Relaxed crystal structures

Ca2MnReO6 (P21/c), relaxed in PBE:
{"group": "P2_1/n", "cell": {"a": 5.447, "b": 5.636, "c": 7.662, "beta": 89.86}, "sites": [["Ca", "4e", 0.9883, 0.0557, 0.2477], ["Mn", "2c", 0, 0.5, 0], ["Re", "2b", 0.5, 0, 0], ["O", "4e", 0.6851, 0.2851, 0.049], ["O", "4e", 0.2082, 0.194, 0.9545], ["O", "4e", 0.0896, 0.4716, 0.2538]]}

Ca2FeOsO6 (P21/c), relaxed in PBE:
{"group": "P2_1/n", "cell": {"a": 5.398, "b": 5.577, "c": 7.71, "beta": 89.98}, "sites": [["Ca", "4e", 0.9863, 0.0554, 0.2493], ["Fe", "2c", 0, 0.5, 0], ["Os", "2b", 0.5, 0, 0], ["O", "4e", 0.6943, 0.291, 0.0491], ["O", "4e", 0.2067, 0.1995, 0.9528], ["O", "4e", 0.0928, 0.4724, 0.2545]]}

Ca2CoReO6 (P21/c), relaxed in PBE:
{"group": "P2_1/n", "cell": {"a": 5.397, "b": 5.609, "c": 7.676, "beta": 89.54}, "sites": [["Ca", "4e", 0.9856, 0.0573, 0.2475], ["Co", "2c", 0, 0.5, 0], ["Re", "2b", 0.5, 0, 0], ["O", "4e", 0.6884, 0.2828, 0.0502], ["O", "4e", 0.2124, 0.1936, 0.9565], ["O", "4e", 0.091, 0.4721, 0.2589]]}

Ca2MnOsO6 (P21/c), relaxed in PBE:
{"group": "P2_1/n", "cell": {"a": 5.36, "b": 5.529, "c": 7.637, "beta": 90.04}, "sites": [["Ca", "4e", 0.9871, 0.0529, 0.2496], ["Mn", "2c", 0, 0.5, 0], ["Os", "2b", 0.5, 0, 0], ["O", "4e", 0.7019, 0.2962, 0.0457], ["O", "4e", 0.2025, 0.2059, 0.9535], ["O", "4e", 0.0889, 0.474, 0.2483]]}

CaMn7O12 (Im-3), relaxed in PBE:
{"group": "Im-3", "cell": {"a": 7.38}, "sites": [["Ca", "2a", 0, 0, 0], ["Mn", "6b", 0, 0.5, 0.5], ["Mn", "8c", 0.25, 0.25, 0.25], ["O", "24g", 0, 0.1779, 0.3098]]}
